Relaxed structures: Pbcn W2C(111) on P21/c HfO2(111)

1 cell of W2C(111) on 1 of HfO2(111), with [10-1] along [1-10]; the film is strained by +3.8% and −4.3% in the plane and +0.7% along its normal. The learned potential PET-MAD placed the film on the substrate, for up to three pairs of terminations. DFT then relaxed up to 6 Å on each side of the interface, with the rest of the substrate held and the rest of the film rigid, and the same atoms of each slab alone.

The interface (16 C, 28 Hf, 56 O and 32 W atoms), relaxed in r2SCAN+rVV10:
132
Lattice="7.2577 0 0 -3.0792 6.7073 0 0 0 44.8" pbc="T T F"
O 6.05 1.411 6.771
O 3.15 2.099 7.03
O -2.011 6.27 7.082
O 1.466 5.434 7.286
Hf 3.311 6.417 7.711
Hf 2.819 0.131 7.78
Hf 5.031 2.633 7.961
Hf 1.735 3.395 8.043
O -0.323 3.401 8.416
O 3.644 4.27 8.367
O 4.726 0.867 8.894
O 1.789 1.541 9.021
O -0.544 5.865 9.55
O 3.813 6.518 9.748
O 1.659 4.09 9.971
O 5.049 3.1 10.168
Hf -0.353 4.079 10.486
Hf 3.553 4.56 10.607
Hf 1.497 0.549 10.764
Hf 5.364 1.019 10.881
O -0.002 1.998 11.205
O 3.383 0.969 11.398
O -1.891 5.281 11.608
O 2.544 5.975 11.864
O 3.06 3.529 12.319
O 0.246 4.245 12.578
O 5.3 1.898 12.807
O 1.431 0.823 12.987
Hf 3.329 1.791 13.348
Hf -0.057 2.284 13.433
Hf 2.095 4.954 13.581
Hf -1.291 5.447 13.666
O 0.607 6.415 14.027
O 3.996 5.34 14.207
O 1.792 2.993 14.437
O -1.022 3.709 14.696
O -0.514 1.234 15.129
O 3.93 1.95 15.388
O -1.353 6.31 15.617
O 2.035 5.235 15.797
Hf 3.934 6.203 16.159
Hf 0.547 6.696 16.244
Hf 5.778 2.659 16.392
Hf 2.392 3.152 16.476
O 4.29 4.12 16.838
O 0.421 3.045 17.018
O 5.475 0.698 17.247
O 2.662 1.414 17.506
O 0.09 5.646 17.94
O -2.724 6.363 18.199
O 2.33 4.016 18.428
O 5.719 2.941 18.608
Hf 0.359 3.908 18.97
Hf 4.231 4.401 19.054
Hf 2.204 0.365 19.202
Hf 6.075 0.858 19.287
O 0.716 1.826 19.649
O 4.105 0.751 19.829
O -1.178 5.11 20.058
O 3.266 5.827 20.317
O 3.8 3.367 20.77
O 0.966 4.079 20.999
O 6.02 1.664 21.255
O 2.163 0.666 21.45
Hf 4.048 1.627 21.795
Hf 0.65 2.124 21.871
Hf 2.804 4.816 22.01
Hf -0.587 5.259 22.11
O 1.304 6.215 22.506
O 4.654 5.284 22.649
O 2.512 2.901 22.887
O -0.409 3.497 23.039
O 0.294 1.121 23.62
O 4.61 1.74 23.843
O -0.622 5.968 24.137
O 2.735 5.172 24.471
Hf -2.586 6.074 24.611
Hf 1.151 6.605 24.747
Hf -0.775 2.494 24.845
Hf 3.057 3.015 24.951
O 5.031 3.966 25.006
O 1.049 3.137 25.358
O 6.2 0.622 25.79
O 3.089 1.208 25.869
W 2.817 5.494 26.83
W 5.099 4.165 27.068
W 0.873 3.835 27.321
C 1.075 1.756 27.82
W 3.185 1.877 27.846
C -0.543 5.226 27.824
W 6.241 1.691 28.17
W -1.978 6.536 28.592
C 4.717 3.036 28.715
C 3.112 6.414 28.658
W 0.915 6.309 28.898
W 3.216 4.401 29.229
W -1.018 4.1 29.743
W 1.15 2.433 29.907
W 4.236 2.092 30.544
W 6.443 0.229 30.713
C 4.275 0.068 30.937
C 2.703 3.432 31.006
W -0.97 6.683 31.159
W 1.272 4.837 31.63
C 0.674 1.374 31.714
C -0.874 4.725 31.758
W 4.233 4.609 31.97
W -0.823 2.719 32.219
W 2.212 2.432 32.771
W 4.391 0.682 32.995
W 0.171 0.369 33.536
W -0.706 5.201 33.798
C 5.926 1.734 34.014
C 4.401 5.096 34.039
W 2.248 4.976 34.189
W 4.486 3.13 34.602
C 2.322 3.015 34.795
C 0.791 6.331 34.773
W 0.169 2.865 35.001
W 2.402 0.999 35.27
W 5.383 0.721 35.809
W 4.642 5.658 36.1
W 0.321 5.354 36.588
W 2.436 3.42 36.839
W 5.458 3.233 37.156
C 0.328 3.412 37.204
C -1.152 6.66 37.245
W 0.405 1.38 37.409
W 3.485 1.18 37.777
C 4.016 4.471 37.855
C 5.599 1.326 38.022
W 2.677 5.972 37.96

The strained slab of Pbcn W2C(111) alone (16 C and 32 W atoms), relaxed in r2SCAN+rVV10:
48
Lattice="7.2577 0 0 -3.0792 6.7073 0 0 0 25.6" pbc="T T F"
W 2.892 5.299 7.223
W 5.165 4.066 7.495
W 0.881 3.76 7.959
C 0.996 1.677 8.06
C -0.546 5.251 8.05
W 3.055 1.836 8.255
W 6.2 1.631 8.532
W -2.013 6.483 8.895
C 3.047 6.36 8.982
C 4.674 2.959 9.067
W 0.876 6.237 9.255
W 3.182 4.348 9.552
W -1.056 4.056 10.104
W 1.139 2.353 10.299
W 4.155 2.015 10.865
W 6.367 0.143 11.074
C 1.121 6.702 11.311
C 2.657 3.37 11.369
W -1.044 6.603 11.5
W 1.208 4.763 11.993
C 0.607 1.289 12.086
C -0.943 4.653 12.125
W 4.157 4.529 12.338
W -0.894 2.64 12.569
W 2.142 2.362 13.132
W 4.322 0.612 13.356
W 0.101 0.298 13.897
W -0.775 5.131 14.159
C 5.857 1.663 14.375
C 4.332 5.026 14.4
W 2.179 4.905 14.55
W 4.417 3.059 14.963
C 0.722 6.26 15.134
C 2.252 2.944 15.156
W 0.099 2.794 15.362
W 2.333 0.928 15.631
W 5.314 0.651 16.171
W 4.572 5.587 16.461
W 0.251 5.284 16.949
W 2.366 3.349 17.2
W 5.388 3.162 17.517
C 0.259 3.341 17.565
C -1.222 6.589 17.606
W 0.336 1.309 17.77
W 3.416 1.109 18.138
C 3.946 4.401 18.217
W 2.608 5.901 18.321
C 5.53 1.255 18.383

The interface (16 C, 28 Hf, 56 O and 32 W atoms), relaxed in r2SCAN+rVV10:
132
Lattice="7.2577 0 0 -3.0792 6.7073 0 0 0 44.8" pbc="T T F"
O 6.05 1.411 6.631
O 3.15 2.099 6.89
O -2.011 6.27 6.942
O 1.466 5.434 7.146
Hf 2.819 0.131 7.64
Hf 3.311 6.417 7.571
Hf 5.031 2.633 7.821
Hf 1.735 3.395 7.902
O 3.644 4.27 8.227
O -0.323 3.401 8.276
O 4.726 0.867 8.754
O 1.789 1.541 8.881
O -0.544 5.865 9.41
O 3.813 6.518 9.608
O 1.659 4.09 9.831
O 5.049 3.1 10.027
Hf -0.353 4.079 10.346
Hf 3.553 4.56 10.467
Hf 1.497 0.549 10.623
Hf 5.364 1.019 10.741
O -0.002 1.998 11.065
O 3.383 0.969 11.258
O -1.891 5.281 11.468
O 2.544 5.975 11.724
O 3.06 3.529 12.178
O 0.246 4.245 12.437
O 5.3 1.898 12.667
O 1.431 0.823 12.847
Hf 3.329 1.791 13.208
Hf -0.057 2.284 13.293
Hf 2.095 4.954 13.441
Hf -1.291 5.447 13.526
O 0.607 6.415 13.887
O 3.996 5.34 14.067
O 1.792 2.993 14.297
O -1.022 3.709 14.556
O -0.514 1.234 14.989
O 3.93 1.95 15.248
O -1.353 6.31 15.477
O 2.035 5.235 15.657
Hf 3.934 6.203 16.019
Hf 0.547 6.696 16.104
Hf 5.778 2.659 16.252
Hf 2.392 3.152 16.336
O 4.29 4.12 16.698
O 0.421 3.045 16.878
O 5.475 0.698 17.107
O 2.662 1.414 17.366
O 0.09 5.646 17.8
O -2.724 6.363 18.059
O 2.33 4.016 18.288
O 5.719 2.941 18.468
Hf 0.359 3.908 18.83
Hf 4.231 4.401 18.914
Hf 2.204 0.365 19.062
Hf 6.075 0.858 19.147
O 0.716 1.826 19.509
O 4.105 0.751 19.689
O -1.178 5.11 19.918
O 3.266 5.827 20.177
O 3.805 3.367 20.627
O 0.961 4.064 20.885
O 6.025 1.663 21.117
O 2.146 0.664 21.288
Hf 4.045 1.617 21.642
Hf 0.645 2.12 21.736
Hf 2.803 4.804 21.881
Hf -0.59 5.272 21.98
O 1.291 6.25 22.334
O 4.684 5.292 22.495
O 2.538 2.834 22.737
O -0.448 3.494 22.934
O 0.325 1.153 23.509
O 4.654 1.795 23.699
O -0.644 6.015 23.971
O 2.771 5.105 24.055
Hf -2.645 6.073 24.458
Hf 1.223 6.566 24.579
Hf -0.755 2.526 24.74
Hf 3.139 2.992 24.746
O 1.139 3.267 25.037
O 4.95 3.99 25.125
O 6.168 0.573 25.445
O 3.191 1.202 25.71
W 0.894 4.217 26.741
W -1.978 4.535 27.174
C -2.158 6.629 27.234
C -0.619 2.918 27.314
W 2.942 6.476 27.376
W 3.068 0.042 27.527
W 0.881 1.756 28.237
C 3.012 1.928 28.267
C 1.389 5.374 28.341
W 5.128 2.022 28.506
W 2.975 3.942 28.563
W -0.156 4.195 29.25
W -2.313 5.943 29.43
W 1.942 6.23 30.113
W 2.787 1.39 30.331
C 4.951 1.543 30.526
C 3.449 4.827 30.462
W -0.141 1.653 30.723
W 4.883 3.493 31.179
C 1.272 0.222 31.295
C -0.23 3.606 31.302
W 1.948 3.735 31.508
W -0.28 5.607 31.769
W 3.905 5.879 32.324
W 4.805 0.922 32.547
W 1.772 1.231 33.082
W -0.457 3.112 33.349
C 1.709 3.234 33.542
C 0.19 6.575 33.577
W 3.873 3.34 33.771
W 1.64 5.188 34.173
C 5.325 1.979 34.349
C 3.796 5.299 34.366
W -1.303 5.434 34.564
W 6.806 0.604 34.807
W 3.798 0.892 35.372
W 1.619 2.652 35.553
W 5.756 2.975 36.208
W 3.629 4.835 36.426
C 0.036 1.577 36.569
C -1.538 4.921 36.771
W 0.597 5.019 36.763
W 1.594 0.216 37.051
W 5.708 0.422 37.383
C 3.661 0.192 37.599
W 3.478 2.252 37.648
C 2.166 3.861 37.564
W 0.672 2.605 38.133

The strained slab of Pbcn W2C(111) alone (16 C and 32 W atoms), relaxed in r2SCAN+rVV10:
48
Lattice="7.2577 0 0 -3.0792 6.7073 0 0 0 25.6" pbc="T T F"
W 0.814 4.389 7.113
C 0.952 0.111 7.647
C -0.665 3.105 7.614
W -1.962 4.758 7.603
W 3.063 6.629 7.853
W 3.024 0.119 8.176
W 0.915 1.994 8.507
C 3.061 2.112 8.479
C 1.473 5.466 8.618
W 5.148 2.212 8.842
W 3.002 4.075 8.975
W -0.099 4.386 9.668
W -2.253 6.094 9.872
W 2.01 6.39 10.427
W 2.868 1.556 10.671
C 3.49 4.972 10.848
C 5.018 1.703 10.875
W -0.08 1.815 11.056
W 4.944 3.643 11.552
C 1.342 0.412 11.666
C -0.17 3.756 11.686
W 1.998 3.885 11.874
W -0.231 5.763 12.139
W 3.976 6.036 12.689
W 4.876 1.079 12.912
W 1.843 1.388 13.447
W -0.386 3.269 13.714
C 3.34 0.025 13.942
C 1.78 3.391 13.907
W 3.944 3.497 14.136
W 1.71 5.345 14.538
C 5.396 2.137 14.714
C 3.866 5.456 14.731
W -1.232 5.591 14.929
W 6.876 0.761 15.172
W 3.869 1.049 15.737
W 1.689 2.809 15.918
W -1.431 3.132 16.573
W 3.699 4.992 16.791
C 0.107 1.734 16.934
C -1.467 5.078 17.136
W 0.668 5.176 17.128
W 1.665 0.373 17.416
W 5.779 0.579 17.748
C 2.237 4.019 17.929
C 3.732 0.349 17.964
W 3.548 2.409 18.013
W 0.743 2.763 18.497

The interface (16 C, 28 Hf, 56 O and 32 W atoms), relaxed in r2SCAN+rVV10:
132
Lattice="7.2577 0 0 -3.0792 6.7073 0 0 0 46.08" pbc="T T F"
O 6.05 1.411 7.14
O 3.15 2.099 7.399
O -2.011 6.27 7.451
O 1.466 5.434 7.655
Hf 2.819 0.131 8.149
Hf 3.311 6.417 8.08
Hf 5.031 2.633 8.33
Hf 1.735 3.395 8.412
O 3.644 4.27 8.736
O -0.323 3.401 8.785
O 4.726 0.867 9.263
O 1.789 1.541 9.39
O -0.544 5.865 9.919
O 3.813 6.518 10.117
O 1.659 4.09 10.34
O 5.049 3.1 10.537
Hf -0.353 4.079 10.855
Hf 3.553 4.56 10.976
Hf 1.497 0.549 11.133
Hf 5.364 1.019 11.25
O -0.002 1.998 11.574
O 3.383 0.969 11.767
O -1.891 5.281 11.977
O 2.544 5.975 12.233
O 3.06 3.529 12.687
O 0.246 4.245 12.946
O 5.3 1.898 13.176
O 1.431 0.823 13.355
Hf 3.329 1.791 13.717
Hf -0.057 2.284 13.802
Hf 2.095 4.954 13.95
Hf -1.291 5.447 14.035
O 0.607 6.415 14.396
O 3.996 5.34 14.576
O 1.792 2.993 14.806
O -1.022 3.709 15.065
O -0.514 1.234 15.498
O 3.93 1.95 15.757
O -1.353 6.31 15.986
O 2.035 5.235 16.166
Hf 3.934 6.203 16.528
Hf 0.547 6.696 16.613
Hf 5.778 2.659 16.761
Hf 2.392 3.152 16.845
O 4.29 4.12 17.207
O 0.421 3.045 17.387
O 5.475 0.698 17.616
O 2.662 1.414 17.875
O 0.09 5.646 18.309
O -2.724 6.363 18.568
O 2.33 4.016 18.797
O 5.719 2.941 18.977
Hf 0.359 3.908 19.339
Hf 4.231 4.401 19.423
Hf 2.204 0.365 19.572
Hf 6.075 0.858 19.656
O 0.716 1.826 20.018
O 4.105 0.751 20.198
O -1.178 5.11 20.427
O 3.266 5.827 20.686
O 3.801 3.381 21.136
O 0.954 4.061 21.392
O 6.016 1.669 21.613
O 2.144 0.651 21.813
Hf 4.032 1.629 22.123
Hf 0.626 2.089 22.28
Hf 2.806 4.807 22.381
Hf -0.609 5.253 22.504
O 1.285 6.23 22.838
O 4.674 5.263 23.058
O 2.515 2.854 23.231
O -0.403 3.491 23.45
O 0.281 1.075 24.036
O 4.664 1.747 24.11
O 2.731 5.111 24.641
O -0.617 5.962 24.56
Hf 1.285 6.585 24.974
Hf -2.612 6.006 25.084
Hf -0.821 2.541 25.246
Hf 3.082 3.036 25.222
O 4.879 3.926 25.554
O 1.086 3.134 25.673
O 6.093 0.569 26.05
O 3.287 1.226 26.056
W 0.866 3.081 27.69
C 1.007 0.95 27.789
C -0.541 4.488 27.828
W 3.095 1.06 27.995
W 6.175 0.89 28.216
C 4.676 2.317 28.511
C 3.176 5.571 28.556
W -1.958 5.729 28.592
W 1.05 5.547 28.925
W 3.146 3.594 29.108
W -1.125 3.309 29.684
W 1.133 1.593 29.946
W 4.207 1.333 30.505
W 3.326 6.138 30.73
C 1.199 5.99 30.945
C 2.689 2.698 30.951
W -0.966 5.899 31.097
W 1.23 4.036 31.622
C 0.672 0.569 31.728
C -0.914 3.943 31.698
W 4.197 3.823 31.937
W -0.815 1.95 32.204
W 2.203 1.646 32.747
W 1.322 6.615 32.971
W -2.903 6.331 33.51
W -0.693 4.433 33.76
C 5.935 0.97 34.018
C 4.407 4.315 33.969
W 2.251 4.194 34.199
W 4.484 2.352 34.603
C 0.81 5.593 34.724
C 2.326 2.247 34.803
W 0.165 2.098 35.033
W 2.396 0.241 35.232
W 2.341 6.63 35.801
W 4.526 4.882 35.977
W 0.293 4.566 36.506
W 2.598 2.679 36.881
C -1.21 5.964 36.999
C 0.41 2.571 37.132
W 5.453 2.435 37.235
W 0.34 0.584 37.539
W 3.477 0.358 37.828
C 5.545 0.533 38.035
C 4.037 3.759 37.971
W 2.559 5.165 38.162
W -1.654 4.878 38.615
W 0.578 3.624 38.89

The strained slab of Pbcn W2C(111) alone (16 C and 32 W atoms), relaxed in r2SCAN+rVV10:
48
Lattice="7.2577 0 0 -3.0792 6.7073 0 0 0 25.6" pbc="T T F"
C 1.011 0.768 7.246
W 0.883 2.843 7.259
C -0.474 4.332 7.347
W 3.156 0.914 7.477
W 6.188 0.729 7.83
C 4.675 2.198 7.911
C 3.193 5.415 8.07
W -1.923 5.574 8.079
W 1.076 5.374 8.423
W 3.181 3.456 8.609
W -1.115 3.114 9.155
W 1.168 1.437 9.45
W 4.137 1.155 9.955
W 3.324 5.999 10.244
C 2.675 2.557 10.441
C 1.192 5.829 10.44
W -0.976 5.73 10.586
W 1.211 3.88 11.136
C 0.678 0.415 11.23
C -0.926 3.776 11.185
W 4.186 3.657 11.419
W -0.81 1.802 11.71
W 2.201 1.496 12.243
W 1.316 6.458 12.465
W 4.348 6.174 13.003
W -0.7 4.276 13.254
C 5.929 0.813 13.512
C 4.401 4.158 13.463
W 2.245 4.037 13.693
W 4.478 2.195 14.097
C 0.804 5.436 14.218
C 2.32 2.09 14.297
W 0.159 1.941 14.527
W 2.39 0.084 14.726
W 2.335 6.473 15.294
W 4.519 4.725 15.47
W 0.287 4.409 16
W 2.591 2.522 16.375
C -1.216 5.807 16.493
C 0.404 2.414 16.625
W 5.447 2.278 16.729
W 0.334 0.427 17.033
W 3.471 0.201 17.322
C 5.539 0.376 17.529
C 4.031 3.602 17.465
W 2.552 5.008 17.656
W -1.66 4.72 18.109
W 0.572 3.466 18.384
